Relaxed structures: KPbP

One point defect at a time was put into KPbP: Pb vacancy; P-on-Pb antisite; K-on-Pb antisite. The perfect cell has 24 atoms. Its lattice was held, and the atoms relaxed.

KPbP (P63mc), relaxed in r2SCAN+rVV10:
{"group": "P6_3mc", "cell": {"a": 4.141, "c": 12.374}, "sites": [["K", "2b", "1/3", "2/3", 0.9962], ["P", "2b", "1/3", "2/3", 0.6631], ["Pb", "2a", 0, 0, 0.2695]]}

A neutral Pb vacancy in KPbP (P63mc), 24-atom cell, relaxed in r2SCAN:
{"group": "P3m1", "cell": {"a": 8.332, "c": 12.531}, "sites": [["K", "1a", 0, 0, 0.0041], ["K", "1c", "2/3", "1/3", 0.5066], ["K", "3d", 0.002, 0.501, 0.0098], ["K", "3d", 0.1687, 0.3374, 0.4964], ["P", "1a", 0, 0, 0.3344], ["P", "1c", "2/3", "1/3", 0.8415], ["P", "3d", 0.1676, 0.3352, 0.8402], ["P", "3d", 0.5045, 0.0091, 0.3293], ["Pb", "1b", "1/3", "2/3", 0.734], ["Pb", "3d", 0.3324, 0.1662, 0.2274], ["Pb", "3d", 0.3334, 0.1667, 0.736]]}

A neutral Pb vacancy in KPbP (P63mc), 24-atom cell, relaxed in PBEsol:
{"group": "P3m1", "cell": {"a": 8.256, "c": 12.44}, "sites": [["K", "1b", "1/3", "2/3", 0.5037], ["K", "1c", "2/3", "1/3", 0.0033], ["K", "3d", 0.1658, 0.3317, 0.0091], ["K", "3d", 0.3298, 0.1649, 0.4965], ["P", "1b", "1/3", "2/3", 0.8426], ["P", "1c", "2/3", "1/3", 0.3351], ["P", "3d", 0.1693, 0.3386, 0.3294], ["P", "3d", 0.3313, 0.1657, 0.8414], ["Pb", "1a", 0, 0, 0.7339], ["Pb", "3d", 0.0001, 0.5, 0.736], ["Pb", "3d", 0.5005, 0.0009, 0.2275]]}

A neutral Pb vacancy in KPbP (P63mc), 24-atom cell, relaxed in r2SCAN+rVV10:
{"group": "P3m1", "cell": {"a": 8.281, "c": 12.374}, "sites": [["K", "1b", "1/3", "2/3", 0.5044], ["K", "1c", "2/3", "1/3", 0.0037], ["K", "3d", 0.1644, 0.3288, 0.0124], ["K", "3d", 0.3287, 0.1643, 0.4986], ["P", "1b", "1/3", "2/3", 0.8433], ["P", "1c", "2/3", "1/3", 0.3361], ["P", "3d", 0.1691, 0.3382, 0.3274], ["P", "3d", 0.3311, 0.1655, 0.8401], ["Pb", "1a", 0, 0, 0.732], ["Pb", "3d", 0.001, 0.5005, 0.7348], ["Pb", "3d", 0.5014, 0.0028, 0.2262]]}

A neutral P-on-Pb antisite in KPbP (P63mc), 24-atom cell, relaxed in r2SCAN:
{"group": "P3m1", "cell": {"a": 8.332, "c": 12.531}, "sites": [["K", "1b", "1/3", "2/3", 0.4769], ["K", "1c", "2/3", "1/3", 0.991], ["K", "3d", 0.1596, 0.3192, 0.0123], ["K", "3d", 0.3295, 0.1648, 0.5083], ["P", "1a", 0, 0, 0.2485], ["P", "1b", "1/3", "2/3", 0.8506], ["P", "1c", "2/3", "1/3", 0.347], ["P", "3d", 0.1467, 0.2934, 0.3226], ["P", "3d", 0.3306, 0.1653, 0.8345], ["Pb", "1a", 0, 0, 0.7297], ["Pb", "3d", 0.0114, 0.5057, 0.7349], ["Pb", "3d", 0.5088, 0.0175, 0.2294]]}

A neutral P-on-Pb antisite in KPbP (P63mc), 24-atom cell, relaxed in PBEsol:
{"group": "P3m1", "cell": {"a": 8.256, "c": 12.44}, "sites": [["K", "1b", "1/3", "2/3", 0.4766], ["K", "1c", "2/3", "1/3", 0.9903], ["K", "3d", 0.1596, 0.3193, 0.0113], ["K", "3d", 0.3287, 0.1643, 0.5081], ["P", "1a", 0, 0, 0.2465], ["P", "1b", "1/3", "2/3", 0.8523], ["P", "1c", "2/3", "1/3", 0.3499], ["P", "3d", 0.1465, 0.2931, 0.3226], ["P", "3d", 0.3307, 0.1653, 0.8352], ["Pb", "1a", 0, 0, 0.7294], ["Pb", "3d", 0.0122, 0.5061, 0.7348], ["Pb", "3d", 0.5096, 0.0192, 0.2294]]}

A neutral P-on-Pb antisite in KPbP (P63mc), 24-atom cell, relaxed in r2SCAN+rVV10:
{"group": "P3m1", "cell": {"a": 8.281, "c": 12.374}, "sites": [["K", "1b", "1/3", "2/3", 0.4785], ["K", "1c", "2/3", "1/3", 0.9919], ["K", "3d", 0.1589, 0.3177, 0.014], ["K", "3d", 0.3296, 0.1648, 0.5095], ["P", "1a", 0, 0, 0.2469], ["P", "1b", "1/3", "2/3", 0.852], ["P", "1c", "2/3", "1/3", 0.3476], ["P", "3d", 0.1471, 0.2942, 0.3223], ["P", "3d", 0.3307, 0.1653, 0.8343], ["Pb", "1a", 0, 0, 0.7281], ["Pb", "3d", 0.0124, 0.5062, 0.7336], ["Pb", "3d", 0.5088, 0.0176, 0.2279]]}

A neutral K-on-Pb antisite in KPbP (P63mc), 24-atom cell, spin-polarized, relaxed in r2SCAN:
{"group": "P3m1", "cell": {"a": 8.332, "c": 12.531}, "sites": [["K", "1a", 0, 0, 0.0158], ["K", "1b", "1/3", "2/3", 0.2051], ["K", "1c", "2/3", "1/3", 0.5177], ["K", "3d", 0.1653, 0.3306, 0.4967], ["K", "3d", 0.5128, 0.0257, 0.9956], ["P", "1a", 0, 0, 0.3289], ["P", "1c", "2/3", "1/3", 0.8218], ["P", "3d", 0.1672, 0.3343, 0.8456], ["P", "3d", 0.5092, 0.0184, 0.3432], ["Pb", "1b", "1/3", "2/3", 0.7379], ["Pb", "3d", 0.3188, 0.1594, 0.7336], ["Pb", "3d", 0.3441, 0.172, 0.2328]]}

A neutral K-on-Pb antisite in KPbP (P63mc), 24-atom cell, spin-polarized, relaxed in PBEsol:
{"group": "P3m1", "cell": {"a": 8.256, "c": 12.44}, "sites": [["K", "1a", 0, 0, 0.2052], ["K", "1b", "1/3", "2/3", 0.5165], ["K", "1c", "2/3", "1/3", 0.0153], ["K", "3d", 0.1797, 0.3594, 0.9943], ["K", "3d", 0.337, 0.1685, 0.4969], ["P", "1b", "1/3", "2/3", 0.8214], ["P", "1c", "2/3", "1/3", 0.3288], ["P", "3d", 0.175, 0.35, 0.3445], ["P", "3d", 0.3323, 0.1662, 0.8466], ["Pb", "1a", 0, 0, 0.7378], ["Pb", "3d", 0.0118, 0.5059, 0.2327], ["Pb", "3d", 0.5078, 0.0157, 0.7332]]}

A neutral K-on-Pb antisite in KPbP (P63mc), 24-atom cell, spin-polarized, relaxed in r2SCAN+rVV10:
{"group": "P3m1", "cell": {"a": 8.281, "c": 12.374}, "sites": [["K", "1a", 0, 0, 0.2003], ["K", "1b", "1/3", "2/3", 0.5177], ["K", "1c", "2/3", "1/3", 0.0165], ["K", "3d", 0.1797, 0.3594, 0.9975], ["K", "3d", 0.3356, 0.1678, 0.4986], ["P", "1b", "1/3", "2/3", 0.822], ["P", "1c", "2/3", "1/3", 0.3297], ["P", "3d", 0.1747, 0.3494, 0.3429], ["P", "3d", 0.3319, 0.1659, 0.8459], ["Pb", "1a", 0, 0, 0.7363], ["Pb", "3d", 0.0099, 0.505, 0.2317], ["Pb", "3d", 0.5073, 0.0146, 0.7323]]}
